Relaxed structures: I-42d AgInTe2(110) on Fd-3m Si(110)

2 cells of AgInTe2(110) on 6 of Si(110), with [1-10] along [1-1-1]; the film is strained by +4.8% and +2.4% in the plane and −3.6% along its normal. The learned potential PET-MAD placed the film on the substrate, for up to three pairs of terminations. DFT then relaxed up to 6 Å on each side of the interface, with the rest of the substrate held and the rest of the film rigid, and the same atoms of each slab alone.

The interface (20 Ag, 12 H, 20 In, 144 Si and 40 Te atoms), relaxed in r2SCAN+rVV10:
236
Lattice="7.6806 5.431 0 -7.6806 10.862 0 0 0 60.48" pbc="T T F"
H 0.008 2.223 7.931
H -1.909 4.58 7.931
H 1.932 4.58 7.931
H 5.772 4.58 7.931
H -3.832 7.654 7.931
H 0.008 7.654 7.931
H 3.848 7.654 7.931
H -5.749 10.012 7.931
H -1.909 10.011 7.931
H 1.932 10.011 7.931
H -3.832 13.085 7.931
H 0.008 13.085 7.931
Si 0.008 1.355 9.148
Si -1.913 5.451 9.146
Si 1.927 5.451 9.146
Si 5.768 5.451 9.146
Si -3.832 6.786 9.148
Si 0.008 6.786 9.148
Si 3.849 6.786 9.148
Si -5.753 10.882 9.146
Si -1.913 10.882 9.146
Si 1.928 10.882 9.146
Si -3.832 12.217 9.148
Si 0.008 12.217 9.148
Si 0.006 2.723 11.047
Si 3.846 2.723 11.047
Si -1.913 4.077 11.046
Si 1.927 4.077 11.046
Si 5.767 4.077 11.046
Si -3.834 8.154 11.047
Si 0.006 8.154 11.047
Si 3.846 8.154 11.047
Si -5.754 9.508 11.046
Si -1.914 9.508 11.046
Si 1.927 9.508 11.046
Si 0.006 13.585 11.047
Si 0.004 1.359 12.959
Si -1.918 5.435 12.961
Si 1.922 5.435 12.961
Si 5.763 5.435 12.961
Si -3.836 6.79 12.959
Si 0.004 6.79 12.959
Si 3.844 6.79 12.959
Si -5.758 10.866 12.961
Si -1.918 10.866 12.961
Si 1.922 10.866 12.961
Si -3.836 12.221 12.959
Si 0.004 12.221 12.959
Si 0 2.716 14.874
Si 3.84 2.716 14.874
Si -1.92 4.073 14.874
Si 1.92 4.073 14.874
Si 5.76 4.073 14.874
Si -3.84 8.147 14.874
Si 0 8.146 14.874
Si 3.84 8.146 14.874
Si -5.76 9.504 14.874
Si -1.92 9.504 14.874
Si 1.92 9.504 14.874
Si 0 13.578 14.874
Si 0 1.358 16.794
Si -1.92 5.431 16.794
Si 1.92 5.431 16.794
Si 5.76 5.431 16.794
Si -3.84 6.789 16.794
Si 0 6.789 16.794
Si 3.84 6.789 16.794
Si -5.76 10.862 16.794
Si -1.92 10.862 16.794
Si 1.92 10.862 16.794
Si -3.84 12.22 16.794
Si 0 12.22 16.794
Si 0 2.716 18.714
Si 3.84 2.715 18.714
Si -1.92 4.073 18.714
Si 1.92 4.073 18.714
Si 5.76 4.073 18.714
Si -3.84 8.147 18.714
Si 0 8.146 18.714
Si 3.84 8.146 18.714
Si -5.76 9.504 18.714
Si -1.92 9.504 18.714
Si 1.92 9.504 18.714
Si 0 13.578 18.714
Si 0 1.358 20.635
Si -1.92 5.431 20.635
Si 1.92 5.431 20.635
Si 5.76 5.431 20.635
Si -3.84 6.789 20.635
Si 0 6.789 20.635
Si 3.84 6.789 20.635
Si -5.76 10.862 20.635
Si -1.92 10.862 20.635
Si 1.92 10.862 20.635
Si -3.84 12.22 20.635
Si 0 12.22 20.635
Si 0 2.716 22.555
Si 3.84 2.715 22.555
Si -1.92 4.073 22.555
Si 1.92 4.073 22.555
Si 5.76 4.073 22.555
Si -3.84 8.147 22.555
Si 0 8.146 22.555
Si 3.84 8.146 22.555
Si -5.76 9.504 22.555
Si -1.92 9.504 22.555
Si 1.92 9.504 22.555
Si 0 13.578 22.555
Si 0 1.358 24.475
Si -1.92 5.431 24.475
Si 1.92 5.431 24.475
Si 5.76 5.431 24.475
Si -3.84 6.789 24.475
Si 0 6.789 24.475
Si 3.84 6.789 24.475
Si -5.76 10.862 24.475
Si -1.92 10.862 24.475
Si 1.92 10.862 24.475
Si -3.84 12.22 24.475
Si 0 12.22 24.475
Si 0.004 2.723 26.388
Si -1.943 4.038 26.36
Si 1.948 4.075 26.407
Si 5.754 4.087 26.397
Si -3.837 8.136 26.409
Si 3.81 8.131 26.427
Si 0.016 8.156 26.365
Si -5.755 9.494 26.38
Si -1.909 9.511 26.422
Si 1.912 9.526 26.405
Si -3.817 13.585 26.373
Si -0.008 13.577 26.439
Si -1.939 5.455 28.208
Si 0.049 6.674 28.174
Si -5.734 10.937 28.23
Si -0.041 1.344 28.284
Si 5.701 5.425 28.331
Si -3.866 6.803 28.346
Si -3.772 12.223 28.281
Si 1.961 5.34 28.393
Si 3.822 6.845 28.428
Si -1.886 10.828 28.396
Si 1.886 10.842 28.361
Si 0.019 12.268 28.431
Si -0.05 7.978 30.061
Si -5.55 9.577 30.099
Si -0.043 2.616 30.236
Si 3.779 2.702 30.198
Si -1.778 4.189 30.153
Si -1.951 9.317 30.236
Si 1.873 3.982 30.347
Si 5.717 4.181 30.348
Si 3.811 8.435 30.292
Si 0.039 13.857 30.278
Si -3.9 7.936 30.419
Si 1.774 9.586 30.385
Te -0.916 6.111 31.805
Te -4.452 11.373 31.79
Ag 2.524 11.636 31.807
In 6.563 6.254 31.858
In -0.47 10.402 32.092
Ag 1.777 5.332 32.353
Te 3.797 7.24 32.562
Te 0.053 13.068 32.709
Te 3.206 3.57 34.315
Te -4.009 6.262 34.457
Te -0.119 9.026 34.537
In 2.693 9.072 34.506
In -5.363 11.731 34.541
Te 7.229 6.008 34.591
Ag -1.192 6.483 34.633
Ag -1.732 14.34 34.561
Te -0.354 4.83 36.648
Te -0.354 12.977 36.648
Ag -1.353 2.194 36.679
In 2.502 4.881 36.676
In -5.178 7.597 36.676
Te 3.508 7.55 36.71
Te -4.172 10.266 36.71
Ag -1.353 10.341 36.679
Te -0.335 0.763 38.862
Te 3.487 3.47 38.926
Te -4.194 6.186 38.926
In -1.338 6.239 38.897
Te -0.335 8.909 38.862
Ag 2.485 8.982 38.889
Ag -5.195 11.698 38.889
In -1.338 14.386 38.897
In -1.338 2.166 41.106
Te -0.332 4.835 41.14
Ag 2.487 4.91 41.108
Te 3.486 7.546 41.078
Ag -5.193 7.625 41.108
Te -4.195 10.261 41.078
In -1.338 10.312 41.106
Te -0.332 12.981 41.14
Te 3.506 3.478 43.292
Te -4.175 6.194 43.292
Ag -1.355 6.267 43.319
In 2.502 8.955 43.326
In -5.178 11.67 43.326
Ag -1.355 14.413 43.319
Te -0.353 0.755 43.355
Te -0.353 8.901 43.355
Ag -1.353 2.194 45.538
Te -0.354 4.83 45.508
In 2.502 4.881 45.536
In -5.178 7.597 45.536
Ag -1.353 10.341 45.538
Te -0.354 12.977 45.508
Te 3.508 7.55 45.57
Te -4.172 10.266 45.57
Te -0.335 0.763 47.722
Te -0.335 8.909 47.722
Ag 2.485 8.982 47.749
Ag -5.195 11.698 47.749
Te 3.487 3.47 47.785
Te -4.194 6.186 47.785
In -1.338 6.239 47.756
In -1.338 14.386 47.756
In -1.398 2.198 49.931
Te 3.452 7.414 49.919
Te -4.229 10.129 49.919
In -1.398 10.345 49.931
Te -0.296 4.81 49.972
Te -0.296 12.956 49.972
Ag 2.589 4.652 50.179
Ag -5.091 7.368 50.179
In 2.273 9.424 51.445
In -5.407 12.139 51.445
Ag -1.837 6.547 51.46
Ag -1.837 14.694 51.46
Te -0.401 0.787 52.141
Te -0.4 8.933 52.141
Te 3.374 3.489 52.566
Te -4.307 6.204 52.566

The strained slab of I-42d AgInTe2(110) alone (20 Ag, 20 In and 40 Te atoms), relaxed in r2SCAN+rVV10:
80
Lattice="7.6806 5.431 0 -7.6806 10.862 0 0 0 34.56" pbc="T T F"
Te -0.448 4.888 6.98
Te -0.449 13.034 6.977
Te 3.452 7.598 7.341
Te -4.229 10.313 7.343
In -1.549 2.652 8.035
Ag 2.034 5.249 8.02
In -1.549 10.799 8.034
Ag 2.031 13.397 8.021
Ag -1.257 6.069 9.334
Ag -1.253 14.214 9.332
Te 3.553 3.497 9.523
Te -4.13 6.212 9.521
Te -0.377 0.66 9.583
Te -0.377 8.807 9.582
In 2.462 9.016 9.552
In -5.219 11.733 9.553
Ag -1.334 2.238 11.746
Te -0.336 4.874 11.715
In 2.521 4.925 11.744
In -5.16 7.64 11.744
Ag -1.334 10.385 11.746
Te -0.336 13.021 11.715
Te 3.527 7.594 11.777
Te -4.154 10.309 11.777
Te -0.316 0.806 13.929
Te -0.316 8.953 13.929
Te 3.506 3.514 13.993
Te -4.175 6.23 13.993
In -1.319 6.283 13.964
Ag 2.504 9.026 13.956
Ag -5.177 11.742 13.956
In -1.319 14.429 13.964
Te 3.505 7.59 16.145
Te -4.176 10.305 16.145
In -1.319 2.209 16.174
Te -0.313 4.878 16.207
Ag 2.506 4.954 16.176
Ag -5.175 7.669 16.176
In -1.319 10.356 16.174
Te -0.313 13.025 16.207
Te -0.335 0.799 18.423
Te 3.525 3.522 18.359
Te -4.156 6.237 18.359
Ag -1.336 6.311 18.386
Te -0.335 8.945 18.423
In 2.521 8.998 18.394
In -5.159 11.714 18.394
Ag -1.336 14.457 18.386
Ag -1.334 2.238 20.606
Te -0.336 4.874 20.575
In 2.521 4.925 20.603
In -5.16 7.64 20.603
Te 3.527 7.594 20.637
Te -4.154 10.309 20.637
Ag -1.334 10.385 20.606
Te -0.336 13.021 20.575
Te -0.316 0.806 22.789
In -1.319 6.283 22.824
Te -0.316 8.953 22.789
Ag 2.504 9.026 22.816
Ag -5.177 11.742 22.816
In -1.319 14.429 22.824
Te 3.506 3.514 22.853
Te -4.175 6.23 22.853
In -1.379 2.242 24.998
Te -0.277 4.854 25.039
Te 3.471 7.457 24.986
Te -4.21 10.173 24.986
In -1.379 10.388 24.998
Te -0.277 13 25.039
Ag 2.608 4.696 25.247
Ag -5.072 7.411 25.247
Ag -1.818 6.591 26.527
In 2.292 9.468 26.512
In -5.388 12.183 26.512
Ag -1.818 14.737 26.527
Te -0.382 0.831 27.208
Te -0.382 8.977 27.208
Te 3.392 3.532 27.633
Te -4.288 6.248 27.633
